Relaxed structures from a DFT study of an uncharged 180° domain wall in a CuInP2S6-type monolayer of CuInP2S6; started between two rows of mobile ions

They can include metastable forms, forms that only their symmetry keeps from distorting, and reference structures, such as a clean host or a free molecule. Many lattices were held, and may come from another functional.

A free-standing sheet (4 Cu, 4 In, 8 P and 24 S atoms), relaxed in r2SCAN+rVV10:
40
Lattice="5.2712 -3.0433 0 21.0846 12.1732 0 0 0 18" pbc="T T F"
S 17.433 8.074 7.134
S 24.591 8.306 7.137
S 5.417 -1.063 7.182
S 19.381 5.129 7.179
S 21.218 8.056 7.168
S 22.7 11.089 7.156
S 8.811 -0.872 7.407
S 15.755 4.947 7.443
S 10.49 1.936 7.477
S 6.965 2.055 7.478
S 8.915 5.002 7.502
S 12.297 5.166 7.503
Cu 19.326 9.161 7.451
Cu 3.509 -0.02 7.567
P 5.268 -3.025 7.765
P 21.042 6.086 7.753
P 5.309 3.045 8.016
P 10.557 6.057 8.006
In 12.318 3.027 8.947
In 17.617 6.046 8.877
In 6.97 0.02 9.123
In 22.818 9.138 9.053
P 21.067 6.12 9.984
P 26.323 9.127 9.994
P 5.292 3.006 10.247
P 10.56 6.093 10.235
Cu 14.042 6.072 10.433
S 3.597 -1.984 10.497
Cu 8.813 3.057 10.55
S 19.381 7.06 10.522
S 17.516 10.053 10.523
S 20.959 10.222 10.498
S 1.678 0.902 10.557
S 15.924 7.194 10.593
S 5.293 1.089 10.821
S 12.181 1.1 10.832
S 14.067 3.9 10.844
S 17.455 4.16 10.818
S 8.818 0.874 10.866
S 10.711 4.147 10.863

A free-standing sheet (4 Cu, 4 In, 8 P and 24 S atoms), relaxed in r2SCAN+rVV10:
40
Lattice="5.2712 -3.0433 0 21.0846 12.1732 0 0 0 18" pbc="T T F"
S 5.182 -1.098 7.321
S 1.729 -0.896 7.321
S 10.454 1.945 7.321
S 3.631 1.994 7.321
S 7 2.147 7.321
S 8.902 5.037 7.321
S 15.725 4.989 7.321
S 12.271 5.191 7.321
S 20.996 8.032 7.321
S 14.173 8.08 7.321
S 17.543 8.234 7.321
S 19.444 11.124 7.321
P 0 0 7.843
P 5.271 3.043 7.843
P 10.542 6.087 7.843
P 15.813 9.13 7.843
In 7.028 0 8.754
In 12.299 3.043 8.754
In 17.571 6.087 8.754
In 22.842 9.13 8.754
P 0 0 10.072
P 5.271 3.043 10.072
P 10.542 6.087 10.072
P 15.813 9.13 10.072
Cu 3.514 0 10.361
Cu 8.785 3.043 10.361
Cu 14.056 6.087 10.361
Cu 19.328 9.13 10.361
S 6.892 -1.942 10.679
S 8.778 0.853 10.679
S 5.414 1.089 10.679
S 12.163 1.101 10.679
S 14.049 3.896 10.679
S 10.686 4.132 10.679
S 17.434 4.145 10.679
S 19.32 6.94 10.679
S 15.957 7.175 10.679
S 22.706 7.188 10.679
S 24.592 9.983 10.679
S 21.228 10.219 10.679

A free-standing sheet (4 Cu, 4 In, 8 P and 24 S atoms), relaxed in PBEsol:
40
Lattice="5.238 -3.0242 0 20.9521 12.0967 0 0 0 18" pbc="T T F"
S 17.335 8.011 7.105
S 24.414 8.263 7.122
S 22.569 10.998 7.147
S 5.402 -1.032 7.18
S 19.247 5.08 7.157
S 21.095 8.028 7.15
S 8.737 -0.871 7.413
S 15.625 4.923 7.439
Cu 19.204 9.112 7.426
S 10.391 1.944 7.499
S 6.947 2.045 7.497
S 8.863 4.917 7.519
S 12.262 5.154 7.522
Cu 3.489 -0.026 7.564
P 20.91 6.051 7.734
P 5.236 -3.004 7.757
P 5.274 3.024 8.031
P 10.492 6.011 8.011
In 12.245 3.005 8.939
In 17.505 6.006 8.855
In 6.925 0.018 9.145
In 22.67 9.083 9.061
P 20.934 6.079 9.969
P 26.15 9.068 9.989
P 10.495 6.057 10.243
P 5.261 2.988 10.266
Cu 13.947 6.033 10.436
S 3.571 -1.925 10.478
S 19.25 7.039 10.503
S 17.44 9.971 10.501
S 20.779 10.135 10.481
S 1.689 0.872 10.561
Cu 8.765 3.042 10.574
S 15.829 7.131 10.587
S 5.252 1.063 10.843
S 12.119 1.113 10.85
S 17.358 4.162 10.82
S 8.747 0.873 10.895
S 13.954 3.876 10.853
S 10.663 4.106 10.878

A free-standing sheet (4 Cu, 4 In, 8 P and 24 S atoms), relaxed in PBEsol:
40
Lattice="5.238 -3.0242 0 20.9521 12.0967 0 0 0 18" pbc="T T F"
S 5.114 -1.072 7.322
S 1.753 -0.868 7.322
S 3.609 1.94 7.322
S 10.352 1.952 7.322
S 6.991 2.156 7.322
S 8.847 4.964 7.322
S 15.59 4.977 7.322
S 12.229 5.18 7.322
S 14.085 7.989 7.322
S 20.828 8.001 7.322
S 17.467 8.204 7.322
S 19.323 11.013 7.322
P 0 0 7.84
P 5.238 3.024 7.84
P 10.476 6.048 7.84
P 15.714 9.073 7.84
In 6.984 0 8.734
In 12.222 3.024 8.734
In 17.46 6.048 8.734
In 22.698 9.073 8.734
P 0 0 10.071
P 5.238 3.024 10.071
P 10.476 6.048 10.071
P 15.714 9.073 10.071
Cu 3.492 0 10.371
Cu 8.73 3.024 10.371
Cu 13.968 6.048 10.371
Cu 19.206 9.073 10.371
S 6.86 -1.908 10.678
S 8.698 0.847 10.678
S 5.394 1.061 10.678
S 12.098 1.116 10.678
S 13.936 3.871 10.678
S 10.632 4.085 10.678
S 17.336 4.14 10.678
S 19.174 6.895 10.678
S 15.87 7.109 10.678
S 22.574 7.165 10.678
S 24.412 9.919 10.678
S 21.108 10.134 10.678

A free-standing sheet (4 Cu, 4 In, 8 P and 24 S atoms), relaxed in LDA:
40
Lattice="5.1836 -2.9928 0 20.7344 11.971 0 0 0 18" pbc="T T F"
S 17.163 7.909 7.116
S 20.876 7.939 7.146
S 24.151 8.175 7.109
S 22.347 10.871 7.132
S 5.358 -1.006 7.169
S 13.853 7.973 7.199
S 8.645 -0.858 7.404
Cu 19.006 9.015 7.415
Cu 3.457 -0.024 7.544
S 10.254 1.957 7.536
S 6.905 2.051 7.516
S 15.425 4.886 7.482
S 8.771 4.828 7.571
S 12.162 5.127 7.572
P 5.187 -2.973 7.735
P 20.689 5.975 7.742
P 5.222 3.005 8.035
P 10.378 5.95 8.044
In 17.32 5.945 8.869
In 12.116 2.977 8.954
In 22.438 8.989 9.046
In 6.856 0.016 9.131
P 20.726 6.025 9.965
P 25.882 8.97 9.956
P 5.197 2.948 10.258
P 15.566 3.006 10.265
S 3.542 -1.868 10.428
S 20.531 10.01 10.429
S 1.702 0.837 10.518
Cu 13.801 5.975 10.456
S 19.058 7.006 10.484
S 17.302 9.858 10.464
Cu 8.671 3.011 10.585
S 15.668 7.058 10.596
S 5.162 1.019 10.801
S 17.184 4.137 10.831
S 8.636 0.861 10.883
S 11.988 1.1 10.853
S 13.792 3.839 10.868
S 10.555 4.053 10.891

A free-standing sheet (4 Cu, 4 In, 8 P and 24 S atoms), relaxed in LDA:
40
Lattice="5.1836 -2.9928 0 20.7344 11.971 0 0 0 18" pbc="T T F"
S 5.03 -1.046 7.339
S 1.763 -0.84 7.339
S 3.574 1.886 7.339
S 10.213 1.947 7.339
S 6.947 2.153 7.339
S 8.758 4.879 7.339
S 15.397 4.94 7.339
S 12.13 5.145 7.339
S 13.942 7.871 7.339
S 20.58 7.933 7.339
S 17.314 8.138 7.339
S 19.125 10.864 7.339
P 0 0 7.843
P 5.184 2.993 7.843
P 10.367 5.986 7.843
P 15.551 8.978 7.843
In 6.911 0 8.72
In 12.095 2.993 8.72
In 17.279 5.986 8.72
In 22.462 8.978 8.72
P 0 0 10.064
P 5.184 2.993 10.064
P 10.367 5.986 10.064
P 15.551 8.978 10.064
Cu 3.456 0 10.37
Cu 8.639 2.993 10.37
Cu 13.823 5.986 10.37
Cu 19.007 8.978 10.37
S 6.796 -1.875 10.661
S 8.593 0.838 10.661
S 5.346 1.037 10.661
S 11.98 1.118 10.661
S 13.776 3.83 10.661
S 10.529 4.03 10.661
S 17.163 4.111 10.661
S 18.96 6.823 10.661
S 15.713 7.023 10.661
S 22.347 7.104 10.661
S 24.143 9.816 10.661
S 20.896 10.015 10.661
